Relaxed crystal structures

ZnGa2O4 (Fd-3m), relaxed in r2SCANh:
{"group": "Fd-3m", "origin": 2, "cell": {"a": 8.304}, "sites": [["Zn", "8a", 0.125, 0.125, 0.125], ["Ga", "16d", 0.5, 0.5, 0.5], ["O", "32e", 0.2617, 0.2617, 0.2617]]}

Ag2ZnSiO4 (Pc), relaxed in r2SCANh:
{"group": "Pc", "cell": {"a": 5.442, "b": 5.467, "c": 8.771, "beta": 127.55}, "sites": [["Ag", "2a", 0, 0.199, 0], ["Ag", "2a", 0.2304, 0.3019, 0.7425], ["Zn", "2a", 0.4889, 0.1918, 0.4962], ["Si", "2a", 0.7412, 0.31, 0.2477], ["O", "2a", 0.0716, 0.2882, 0.2839], ["O", "2a", 0.4805, 0.1507, 0.0568], ["O", "2a", 0.6301, 0.4047, 0.7128], ["O", "2a", 0.7787, 0.2083, 0.4357]]}

K2Zn6O7 (P42/mnm), relaxed in r2SCANh:
{"group": "P4_2/mnm", "cell": {"a": 10.795, "c": 3.317}, "sites": [["K", "4f", 0.3582, 0.3582, 0], ["Zn", "4f", 0.1216, 0.1216, 0], ["Zn", "8i", 0.1522, 0.5871, 0], ["O", "2a", 0, 0, 0], ["O", "4g", 0.3076, 0.6924, 0], ["O", "8i", 0.0038, 0.6875, 0]]}

Zn2SiO4 (I-42d), relaxed in r2SCANh:
{"group": "I-42d", "cell": {"a": 6.995, "c": 6.436}, "sites": [["Zn", "8d", 0.344, 0.25, 0.125], ["Si", "4a", 0, 0, 0], ["O", "16e", 0.015, 0.6928, 0.3921]]}

Li2ZnGeO4 (Pc), relaxed in r2SCANh:
{"group": "Pc", "cell": {"a": 5.013, "b": 5.411, "c": 8.047, "beta": 128.33}, "sites": [["Li", "2a", 0, 0.1639, 0], ["Li", "2a", 0.2514, 0.3279, 0.7516], ["Zn", "2a", 0.7464, 0.3346, 0.2477], ["Ge", "2a", 0.4947, 0.1679, 0.5003], ["O", "2a", 0.1439, 0.1751, 0.4997], ["O", "2a", 0.378, 0.3218, 0.2715], ["O", "2a", 0.6081, 0.1384, 0.0007], ["O", "2a", 0.8369, 0.3208, 0.7285]]}

Na2ZnGeO4 (Pc), relaxed in r2SCANh:
{"group": "Pc", "cell": {"a": 5.304, "b": 5.569, "c": 8.87, "beta": 126.63}, "sites": [["Na", "2a", 0, 0.1794, 0], ["Na", "2a", 0.2527, 0.3212, 0.7552], ["Zn", "2a", 0.7369, 0.3142, 0.2498], ["Ge", "2a", 0.4851, 0.184, 0.5025], ["O", "2a", 0.1312, 0.2058, 0.4767], ["O", "2a", 0.4199, 0.2941, 0.2971], ["O", "2a", 0.5945, 0.1198, 0.0284], ["O", "2a", 0.7734, 0.3455, 0.7048]]}

Na2Zn2Si2O7 (Ama2), relaxed in r2SCANh:
{"group": "Ama2", "cell": {"a": 13.607, "b": 9.199, "c": 5.079}, "sites": [["Na", "4a", 0, 0, 0], ["Na", "4b", 0.25, 0.0357, 0.0137], ["Zn", "8c", 0.0799, 0.2146, 0.5488], ["Si", "8c", 0.1403, 0.3793, 0.0419], ["O", "4b", 0.25, 0.3133, 0.1182], ["O", "8c", 0.0625, 0.2646, 0.1749], ["O", "8c", 0.1269, 0.3876, 0.7279], ["O", "8c", 0.1283, 0.0364, 0.6788]]}

Na2ZnSiO4 (Pc), relaxed in r2SCANh:
{"group": "Pc", "cell": {"a": 5.227, "b": 5.443, "c": 8.733, "beta": 126.98}, "sites": [["Na", "2a", 0, 0.1833, 0], ["Na", "2a", 0.2597, 0.3235, 0.7552], ["Zn", "2a", 0.4959, 0.1876, 0.5058], ["Si", "2a", 0.7391, 0.3128, 0.2532], ["O", "2a", 0.0712, 0.2095, 0.447], ["O", "2a", 0.4571, 0.2894, 0.2803], ["O", "2a", 0.629, 0.1582, 0.0615], ["O", "2a", 0.7896, 0.3981, 0.7255]]}
